Relaxed structures: Pnma TiSi(001) on P4/nmm BiOF(001)

3 cells of TiSi(001) on 5 of BiOF(001), with [010] along [100]; the film is strained by +2.8% and −4.4% in the plane and +0.3% along its normal. The learned potential PET-MAD placed the film on the substrate, for up to three pairs of terminations. DFT then relaxed up to 6 Å on each side of the interface, with the rest of the substrate held and the rest of the film rigid, and the same atoms of each slab alone.

The interface (30 Bi, 30 F, 30 O, 30 Si and 30 Ti atoms), relaxed in r2SCAN+rVV10:
150
Lattice="3.7289 0 0 0 18.6445 0 0 0 43.2" pbc="T T F"
F 2.001 0.173 6.641
F 2.001 3.902 6.641
F 2.001 7.631 6.641
F 2.001 11.36 6.641
F 2.001 15.089 6.641
Bi 3.627 1.746 7.465
Bi 3.627 5.475 7.465
Bi 3.627 9.204 7.465
Bi 3.627 12.933 7.465
Bi 3.627 16.662 7.465
O 1.844 1.847 8.773
O 3.713 3.707 8.772
O 1.844 5.576 8.773
O 3.713 7.436 8.772
O 1.844 9.305 8.773
O 3.713 11.164 8.772
O 1.844 13.034 8.773
O 3.713 14.893 8.772
O 1.844 16.763 8.773
O 3.713 18.622 8.772
Bi 1.819 3.669 10.061
Bi 1.819 7.398 10.061
Bi 1.819 11.127 10.061
Bi 1.819 14.856 10.061
Bi 1.819 18.584 10.061
F 0.049 1.938 10.934
F 0.049 5.666 10.934
F 0.049 9.395 10.934
F 0.049 13.124 10.934
F 0.049 16.853 10.934
F 1.864 0 12.814
F 1.864 3.729 12.814
F 1.864 7.458 12.814
F 1.864 11.187 12.814
F 1.864 14.916 12.814
Bi 0 1.864 13.664
Bi 0 5.593 13.664
Bi 0 9.322 13.664
Bi 0 13.051 13.664
Bi 0 16.78 13.664
O 0 0 14.962
O 1.864 1.864 14.962
O 0 3.729 14.962
O 1.864 5.593 14.962
O 0 7.458 14.962
O 1.864 9.322 14.962
O 0 11.187 14.962
O 1.864 13.051 14.962
O 0 14.916 14.962
O 1.864 16.78 14.962
Bi 1.864 0 16.259
Bi 1.864 3.729 16.259
Bi 1.864 7.458 16.259
Bi 1.864 11.187 16.259
Bi 1.864 14.916 16.259
F 0 1.864 17.109
F 0 5.593 17.109
F 0 9.322 17.109
F 0 13.051 17.109
F 0 16.78 17.109
F 1.864 0.048 18.947
F 1.866 3.662 18.943
F 1.865 7.738 19.008
F 1.865 14.882 18.964
F 1.869 11.069 19.138
Bi 0.013 1.845 19.823
Bi 0.012 5.549 19.803
Bi 0.015 16.776 19.785
Bi 0.026 9.302 19.934
Bi 0.019 13.039 19.951
O 1.874 5.545 21.011
O 1.875 16.845 21.036
O 0.009 0.018 21.127
O 0.008 3.7 21.09
O 0.007 7.398 21.091
O 0.008 14.938 21.069
O 1.874 1.833 21.158
O 1.879 13.057 21.244
O 0.008 11.179 21.346
O 1.877 9.289 21.384
Bi 1.874 3.756 22.405
Bi 1.876 15.079 22.439
Bi 1.874 18.599 22.387
Bi 1.876 7.286 22.45
Bi 1.874 11.167 22.568
F 0.008 16.815 23.001
F 0.007 5.504 23.07
F 0.011 1.831 23.498
F 0.01 8.509 23.548
F 0.011 13.776 23.684
Ti 0.013 2.213 25.463
Ti 0.013 8.605 25.539
Ti 0.013 14.576 25.528
Si 1.877 3.873 25.594
Si 1.877 10.248 25.606
Si 1.877 16.249 25.579
Si 1.877 0.745 26.48
Si 1.877 7.032 26.451
Si 1.877 13.176 26.554
Ti 0.013 5.181 26.69
Ti 0.013 17.559 26.706
Ti 0.013 11.412 26.803
Si 0.013 1.284 27.994
Ti 1.878 3.035 28.032
Si 0.013 7.527 28
Ti 1.878 9.279 28.031
Si 0.013 13.738 28.052
Ti 1.878 15.476 28.053
Si 0.013 4.419 29.133
Ti 1.878 6.177 29.135
Ti 1.878 18.599 29.146
Si 0.013 10.629 29.177
Ti 1.878 12.39 29.176
Si 0.013 16.849 29.15
Ti 0.014 2.084 30.476
Ti 0.014 8.297 30.487
Ti 0.014 14.528 30.505
Si 1.878 3.856 30.56
Si 1.878 10.071 30.56
Si 1.878 16.285 30.56
Si 1.878 0.749 31.643
Si 1.878 6.964 31.643
Si 1.878 13.179 31.643
Ti 0.013 5.217 31.7
Ti 0.013 11.432 31.7
Ti 0.013 17.646 31.7
Si 0.013 1.306 33.035
Ti 1.878 3.055 33.004
Si 0.013 7.521 33.035
Ti 1.878 9.27 33.004
Si 0.013 13.736 33.035
Ti 1.878 15.484 33.004
Si 0.013 4.396 34.138
Si 0.013 10.611 34.138
Si 0.013 16.826 34.138
Ti 1.878 6.15 34.159
Ti 1.878 12.364 34.159
Ti 1.878 18.579 34.159
Ti 0.013 2.076 35.464
Ti 0.013 8.291 35.464
Ti 0.013 14.506 35.464
Si 1.877 3.828 35.675
Si 1.877 10.043 35.675
Si 1.877 16.257 35.675
Ti 0.012 5.384 36.536
Ti 0.012 11.599 36.536
Ti 0.012 17.814 36.536
Si 1.877 0.811 36.628
Si 1.877 7.026 36.628
Si 1.877 13.241 36.628

The strained slab of Pnma TiSi(001) alone (30 Si and 30 Ti atoms), relaxed in r2SCAN+rVV10:
60
Lattice="3.7289 0 0 0 18.6445 0 0 0 25.6" pbc="T T F"
Si 1.882 3.955 7.218
Si 1.882 10.169 7.218
Si 1.882 16.384 7.218
Ti 0.018 2.319 7.314
Ti 0.018 8.533 7.314
Ti 0.018 14.748 7.314
Si 1.882 0.781 8.18
Si 1.882 6.996 8.18
Si 1.882 13.211 8.179
Ti 0.018 5.192 8.436
Ti 0.018 11.407 8.436
Ti 0.018 17.621 8.436
Si 0.018 1.319 9.727
Ti 1.883 3.077 9.713
Si 0.018 7.534 9.727
Ti 1.883 9.291 9.713
Si 0.018 13.749 9.727
Ti 1.883 15.506 9.713
Si 0.018 4.437 10.855
Ti 1.883 6.192 10.851
Si 0.018 10.652 10.855
Ti 1.883 12.407 10.851
Si 0.018 16.867 10.855
Ti 1.883 18.622 10.851
Ti 0.018 2.108 12.19
Ti 0.018 8.323 12.19
Ti 0.018 14.538 12.19
Si 1.883 3.874 12.258
Si 1.883 10.088 12.258
Si 1.883 16.303 12.258
Si 1.883 0.767 13.341
Si 1.883 6.982 13.341
Si 1.883 13.197 13.341
Ti 0.018 5.235 13.398
Ti 0.018 11.449 13.398
Ti 0.018 17.664 13.398
Si 0.018 1.324 14.734
Ti 1.883 3.073 14.703
Si 0.018 7.539 14.734
Ti 1.883 9.287 14.703
Si 0.018 13.754 14.734
Ti 1.883 15.502 14.703
Si 0.017 4.414 15.837
Si 0.017 10.629 15.837
Si 0.017 16.844 15.837
Ti 1.883 6.167 15.857
Ti 1.883 12.382 15.857
Ti 1.883 18.597 15.857
Ti 0.018 2.094 17.163
Ti 0.018 8.308 17.163
Ti 0.018 14.523 17.163
Si 1.881 3.846 17.374
Si 1.881 10.06 17.374
Si 1.881 16.275 17.374
Ti 0.016 5.402 18.235
Ti 0.016 11.617 18.235
Ti 0.016 17.832 18.235
Si 1.881 0.829 18.326
Si 1.881 7.044 18.326
Si 1.881 13.259 18.326
